Relaxed structures from a DFT study of interstitial Cl in amorphous In-Ga oxide (In:Ga = 1:1)

They can include metastable forms and reference structures, such as a clean host or a free molecule. Learned potentials proposed many of the starting structures, and made any amorphous part.

A periodic cell (ClGa36In36O108, charge -1), relaxed in r2SCAN:
181
Lattice="13.1439 0 0 0 13.1439 0 0 0 13.1439" pbc="T T T"
In 10.436 7.419 0.074
O 5.744 7.518 0.113
O 3.806 12.796 0.111
Ga 12.779 9.927 0.449
In 2.745 10.727 0.432
O 12.707 0.872 0.495
Ga 5.301 3.498 0.504
O 9.453 5.512 0.513
Ga 8.048 0.368 0.62
O 0.155 4.033 0.628
In 7.44 6.36 0.602
Ga 0.729 5.77 0.656
O 12.081 6.382 0.788
In 8.095 10.15 0.813
O 11.429 11.416 0.916
Ga 8.241 3.205 1.045
In 11.262 4.248 1.014
O 6.847 4.404 1.002
O 8.715 8.14 1.023
O 3.46 7.763 1.324
O 0.941 11.214 1.324
In 0.938 2.277 1.424
O 7.371 1.711 1.706
In 3.813 0.803 1.812
O 7.96 12.049 1.774
Ga 11.962 12.976 1.839
O 9.844 3.034 1.859
In 5.323 8.596 1.925
O 4.692 2.68 1.977
O 12.444 9.038 2.084
O 4.223 10.617 2.117
O 1.049 6.304 2.429
O 10.292 0.391 2.554
O 1.947 0.796 2.564
O 6.764 6.908 2.603
O 6.929 9.696 2.65
O 12.336 2.415 2.845
In 12.26 7.142 2.854
O 1.819 3.558 2.971
O 5.349 0.349 3.109
O 9.633 9.996 3.132
In 6.144 11.632 3.053
O 11.506 5.11 3.192
O 4.126 5.439 3.203
In 2.764 7.154 3.216
In 8.454 8.154 3.245
In 0.302 10.52 3.186
Ga 6.084 2.125 3.322
Ga 10.562 2.077 3.419
O 12.739 12.478 3.448
O 6.757 3.898 3.606
Ga 5.975 5.546 3.591
O 1.999 9.222 3.626
In 9.383 12.006 3.596
Ga 3.598 10.245 3.845
Ga 3.331 3.911 3.905
In 0.062 4.069 3.902
O 10.397 7.396 3.905
O 4.467 8.388 3.938
In 1.276 0.233 4.43
O 9.698 3.439 4.549
Ga 10.182 5.444 4.524
O 4.536 2.682 4.559
O 8.348 5.686 4.692
O 2.574 11.666 4.683
O 5.121 10.827 4.848
O 7.533 12.012 4.771
O 7.308 1.822 4.856
In 10.655 9.416 4.906
O 12.73 9.736 4.99
Ga 7.896 3.69 5.082
O 10.781 1.22 5.166
Cl 13.111 6.583 5.24
O 5.756 6.127 5.334
O 8.285 8.635 5.29
O 10.416 11.501 5.366
O 2.473 4.401 5.543
O 2.79 7.31 5.573
O 12.837 3.163 5.689
Ga 4.647 7.555 5.681
In 1.44 9.124 5.666
In 6.916 10.158 5.825
Ga 7.03 0.353 5.865
O 2.24 1.422 5.951
Ga 11.449 12.877 5.987
Ga 4.067 1.792 6.066
O 5.179 0.331 6.221
O 0.159 12.898 6.17
O 10.561 5.085 6.305
In 7.541 6.775 6.276
In 10.911 2.921 6.471
In 3.844 11.78 6.464
Ga 2.414 5.868 6.698
O 5.931 8.397 6.687
In 1.319 3.232 6.919
O 7.266 4.271 6.878
O 10.73 8.796 6.907
O 2.809 10.017 6.966
O 9.166 2.275 7.52
O 4.059 5.984 7.523
O 0.877 8.339 7.47
O 7.797 13.07 7.515
Ga 1.077 0.292 7.695
O 4.115 2.616 7.736
O 7.83 10.037 7.729
O 5.467 11.2 7.688
O 11.034 0.094 7.798
O 1.124 5.173 7.789
Ga 12.287 8.526 7.83
In 5.31 4.371 7.987
O 8.688 7.126 8.006
Ga 9.247 8.944 7.969
O 2.926 13.01 8.127
In 10.594 5.525 8.261
O 0.73 1.959 8.428
Ga 8.173 3.508 8.415
Ga 9.346 0.56 8.482
O 11.576 3.645 8.499
Ga 2.411 8.899 8.466
Ga 6.469 12.414 8.639
O 12.009 6.892 8.739
In 5.943 9.397 8.669
O 4.162 8.456 8.876
O 0.474 12.239 8.948
Ga 4.005 1.187 9.142
O 11.958 9.712 9.194
O 5.836 0.829 9.335
O 6.012 6.112 9.3
In 11.639 11.784 9.29
O 9.027 4.825 9.436
Ga 4.068 6.654 9.439
O 2.156 7.046 9.42
O 6.656 3.371 9.466
Ga 0.596 5.951 9.49
O 9.55 12.008 9.559
Ga 12.742 2.852 9.672
O 9.29 9.075 9.832
In 7.911 7.047 10.036
O 1.817 9.761 9.952
In 2.197 11.734 10.018
O 9.014 1.554 10.093
O 3.883 4.82 10.06
O 6.771 11.306 10.116
O 0.681 4.225 10.372
Ga 8.531 10.714 10.386
O 3.052 2.05 10.462
O 6.602 8.64 10.52
In 11.476 8.241 10.589
O 3.937 12.75 10.615
O 11.993 1.512 10.77
In 7.021 1.705 10.944
In 5.763 4.678 11.006
O 0.021 7.05 10.986
O 9.944 6.842 11.178
In 1.822 8.089 11.327
O 3.957 7.499 11.414
O 11.888 11.975 11.395
In 2.533 3.919 11.455
Ga 10.147 1.895 11.614
In 9.352 4.758 11.574
O 7.442 5.759 11.672
O 1.464 12.898 11.657
Ga 12.902 0.312 11.884
Ga 2.978 0.831 11.903
Ga 5.34 8.824 11.896
O 3.979 10.203 11.935
In 5.42 11.831 11.906
O 5.544 2.766 11.98
O 10.944 3.548 12.061
O 9.041 10.796 12.191
O 8.431 2.837 12.315
O 6.873 0.124 12.353
O 11.446 9.105 12.504
Ga 10.479 11.859 12.548
O 2.056 5.974 12.586
O 9.729 0.435 12.802
O 4.416 4.892 12.819
O 1.261 9.34 12.825
O 2.482 2.304 13.021
O 6.274 10.164 12.989
Ga 3.843 6.606 13.08

A periodic cell (ClGa36In36O108, charge -1), relaxed in HSE06:
181
Lattice="13.1439 0 0 0 13.1439 0 0 0 13.1439" pbc="T T T"
In 10.428 7.43 0.076
O 5.772 7.575 0.122
O 3.783 12.819 0.108
In 2.758 10.717 0.437
O 12.726 0.864 0.507
Ga 5.35 3.519 0.519
O 9.45 5.538 0.503
Ga 12.797 9.913 0.451
Ga 8.035 0.354 0.616
In 7.426 6.362 0.6
O 0.116 4.032 0.69
Ga 0.726 5.754 0.674
O 12.074 6.389 0.788
In 8.061 10.147 0.769
O 11.466 11.421 0.9
Ga 8.273 3.184 1.043
In 11.234 4.283 0.991
O 6.903 4.4 1.034
O 8.714 8.156 1.016
O 3.473 7.734 1.338
O 0.975 11.173 1.341
In 0.938 2.28 1.431
O 7.399 1.704 1.709
In 3.824 0.795 1.816
O 7.97 12.029 1.763
Ga 11.979 12.971 1.85
O 9.876 3.033 1.857
In 5.32 8.571 1.948
O 4.714 2.659 1.952
O 12.454 9.025 2.082
O 4.227 10.595 2.117
O 1.044 6.344 2.42
O 10.312 0.368 2.578
O 1.974 0.841 2.584
O 6.772 6.902 2.611
O 6.927 9.694 2.613
O 12.359 2.355 2.884
In 12.251 7.136 2.855
O 1.803 3.596 2.974
In 6.153 11.616 3.05
O 5.373 0.329 3.071
O 11.5 5.107 3.199
O 4.12 5.437 3.248
In 2.762 7.144 3.215
In 8.467 8.177 3.222
O 9.647 9.99 3.162
In 0.304 10.495 3.186
Ga 6.075 2.117 3.324
Ga 10.572 2.064 3.424
O 12.782 12.454 3.433
O 6.72 3.892 3.641
Ga 5.975 5.55 3.609
In 9.384 11.991 3.593
O 2.007 9.221 3.65
Ga 3.596 10.254 3.848
Ga 3.316 3.903 3.922
In 0.031 4.04 3.881
O 10.388 7.389 3.903
O 4.453 8.382 3.933
In 1.289 0.222 4.424
O 4.494 2.632 4.533
O 9.687 3.43 4.549
Ga 10.171 5.44 4.527
O 8.34 5.664 4.717
O 2.616 11.698 4.675
O 5.138 10.811 4.837
O 7.537 12.004 4.765
O 7.291 1.811 4.856
In 10.662 9.417 4.92
O 12.729 9.709 4.977
Ga 7.885 3.68 5.09
O 10.784 1.228 5.179
Cl 13.123 6.587 5.225
O 5.766 6.151 5.344
O 8.264 8.63 5.261
O 10.433 11.506 5.348
O 2.496 4.36 5.577
O 2.807 7.281 5.597
O 12.807 3.209 5.688
Ga 4.653 7.578 5.662
In 1.417 9.055 5.659
In 6.92 10.151 5.809
Ga 7.011 0.341 5.858
O 2.216 1.423 5.966
Ga 11.445 12.882 5.992
Ga 4.046 1.78 6.069
O 5.16 0.315 6.202
O 0.153 12.912 6.154
O 10.546 5.088 6.31
In 7.545 6.804 6.255
In 10.89 2.928 6.461
In 3.845 11.763 6.463
Ga 2.456 5.829 6.711
O 5.923 8.416 6.674
In 1.274 3.239 6.91
O 7.257 4.225 6.888
O 10.71 8.82 6.924
O 2.821 9.978 6.904
O 9.185 2.274 7.545
O 0.848 8.379 7.488
O 7.778 13.085 7.514
O 4.077 5.918 7.556
Ga 1.076 0.301 7.674
O 4.16 2.59 7.738
O 7.809 10.046 7.703
O 5.437 11.209 7.717
O 11.021 0.069 7.8
O 1.13 5.177 7.783
Ga 12.261 8.534 7.853
In 5.344 4.338 7.997
O 8.64 7.144 8.003
Ga 9.218 8.952 7.98
O 2.918 13.006 8.122
In 10.617 5.507 8.261
O 0.726 1.963 8.42
Ga 8.184 3.507 8.425
Ga 2.432 8.903 8.43
Ga 9.341 0.552 8.485
O 11.586 3.641 8.478
Ga 6.466 12.416 8.643
In 5.931 9.404 8.655
O 11.998 6.892 8.751
O 4.171 8.431 8.849
O 0.458 12.241 8.919
Ga 4.008 1.181 9.144
O 11.928 9.703 9.227
O 6.005 6.086 9.324
In 11.634 11.779 9.292
O 5.832 0.817 9.366
O 9.049 4.829 9.428
Ga 4.073 6.635 9.428
O 2.171 7.058 9.393
O 6.674 3.373 9.481
Ga 0.621 5.959 9.481
O 9.547 11.997 9.544
Ga 12.738 2.855 9.661
O 9.236 9.076 9.833
O 1.867 9.791 9.909
In 7.888 7.065 10.033
In 2.172 11.768 9.997
O 9.004 1.538 10.104
O 3.868 4.835 10.124
O 6.775 11.313 10.115
O 0.668 4.232 10.357
Ga 8.528 10.726 10.394
O 3.067 2.053 10.462
O 6.556 8.631 10.495
In 11.505 8.218 10.61
O 3.913 12.749 10.616
O 11.989 1.55 10.789
In 7.019 1.713 10.952
In 5.763 4.688 11.02
O 0.074 7.071 10.967
O 9.957 6.858 11.183
In 1.847 8.147 11.279
In 2.499 3.909 11.442
O 3.928 7.523 11.44
O 11.868 12.016 11.382
Ga 10.133 1.91 11.617
In 9.344 4.783 11.568
O 1.442 12.927 11.623
O 7.451 5.779 11.668
Ga 12.889 0.337 11.887
Ga 2.956 0.842 11.902
Ga 5.334 8.843 11.901
In 5.402 11.855 11.882
O 5.572 2.794 11.993
O 3.975 10.216 11.953
O 10.92 3.572 12.059
O 9.062 10.802 12.192
O 8.439 2.847 12.312
O 6.856 0.136 12.354
O 11.465 9.087 12.508
O 2.073 5.874 12.619
Ga 10.486 11.873 12.559
O 9.721 0.442 12.808
O 1.268 9.354 12.794
O 4.537 4.956 12.863
O 6.285 10.214 12.923
O 2.432 2.328 12.991
Ga 3.817 6.601 13.075
